Relaxed surfaces of YMn2GaGe (I4mm)

Miller indices refer to the conventional cell with roughly a = 4.1 Å, c = 10.8 Å. A slab's termination, or an adsorbate's site, needn't be the most stable one. Unless it was free, the lattice is the bulk crystal's, which may come from another functional.

A (001) slab (2 Ga, 2 Ge, 4 Mn and 2 Y atoms), relaxed in r2SCAN with the first 5 atoms held:
10
Lattice="4.0886 0 0 0 4.0886 0 0 0 24.9282" pbc="T T F"
Mn 2.044 0 10.372
Mn 0 2.044 10.372
Ga 0 0 11.853
Y 2.044 2.044 13.075
Ge 0 0 14.32
Y 0 0 8.069
Ge 2.044 2.044 8.706
Mn 2.044 0 15.777
Mn 0 2.044 15.776
Ga 2.044 2.044 17.382

A (103) slab (4 Ga, 4 Ge, 8 Mn and 4 Y atoms, net moment 0.7 μB), relaxed in r2SCAN with the first 10 atoms held:
20
Lattice="4.0886 0 0 -2.0443 8.1882 0 0 0 24.7816" pbc="T T F"
Mn 0 6.924 10.359
Ge 0 4.414 10.607
Y 2.044 2.058 11.029
Ga 2.044 7.905 11.468
Mn 2.044 5.393 11.714
Mn 0 3.862 13.068
Ge 0 1.352 13.316
Y 0 7.184 13.738
Ga 2.044 4.843 14.177
Mn 2.044 2.331 14.423
Mn 2.044 1.618 7.765
Ge 0 7.273 7.836
Y 2.044 5.194 8.446
Ga 0 2.882 8.581
Mn 0 0.253 8.944
Mn 0 0.832 15.854
Ge 2.044 6.401 16.19
Y 0 4.153 16.31
Mn 0 7.655 16.94
Ga 2.044 2.043 16.993

A (112) slab (5 Ga, 5 Ge, 10 Mn and 5 Y atoms), relaxed in r2SCAN with the first 7 atoms held:
25
Lattice="5.7821 0 0 0 6.1476 0 0 0 26.6657" pbc="T T F"
Ge 2.891 4.519 11.361
Ga 0 0.983 12.753
Y 2.891 2.062 13.328
Mn 1.446 5.144 13.332
Mn 4.337 5.144 13.332
Ge 0 3.16 13.913
Ga 2.891 5.771 15.304
Ga -0.001 3.542 7.592
Mn 1.522 1.641 8.212
Mn 4.259 1.641 8.211
Y 2.891 4.65 8.325
Ge 0 5.774 8.614
Ga 2.891 2.32 10.242
Mn 1.395 0.333 10.713
Mn 4.387 0.333 10.713
Y 0 3.428 10.837
Y 0 0.725 15.843
Mn 1.391 3.813 15.953
Mn 4.392 3.813 15.953
Ge 2.891 1.825 16.422
Ga 0 4.525 18.065
Mn 1.492 2.485 18.428
Mn 4.291 2.485 18.428
Y 2.891 5.639 18.351
Ge 0 0.593 19.045

A (105) slab (6 Ga, 6 Ge, 12 Mn and 6 Y atoms, net moment 0.3 μB), relaxed in r2SCAN with the first 13 atoms held:
30
Lattice="4.0886 0 0 -2.0443 11.572 0 0 0 26.6798" pbc="T T F"
Ga 0 1.967 11.362
Y 2.044 4.345 11.484
Ge 0 6.735 11.624
Mn 0 9.233 11.971
Mn 2.044 7.427 12.929
Ga 2.044 9.927 13.279
Y 2.044 0.734 13.401
Ge 0 3.123 13.541
Mn 0 5.622 13.888
Mn 2.044 3.816 14.846
Ga 2.044 6.316 15.196
Y 0 8.695 15.317
Ge 2.044 11.084 15.458
Ge 2.044 2.252 7.723
Y 0 0.23 8.004
Mn 2.044 4.735 8.231
Mn 0 3.141 9.062
Ga 0 5.76 9.285
Ge 0 10.225 9.552
Y 2.044 7.958 9.765
Mn 2.044 1.226 10.106
Mn 2.044 11.02 11.003
Mn 0 2.03 15.845
Mn 2.044 0.273 16.669
Y 0 5.098 17.089
Ga 2.044 2.781 17.29
Ge 2.044 7.326 17.543
Mn 2.044 9.939 17.71
Mn 0 8.426 18.523
Ga 0 11.005 19.025
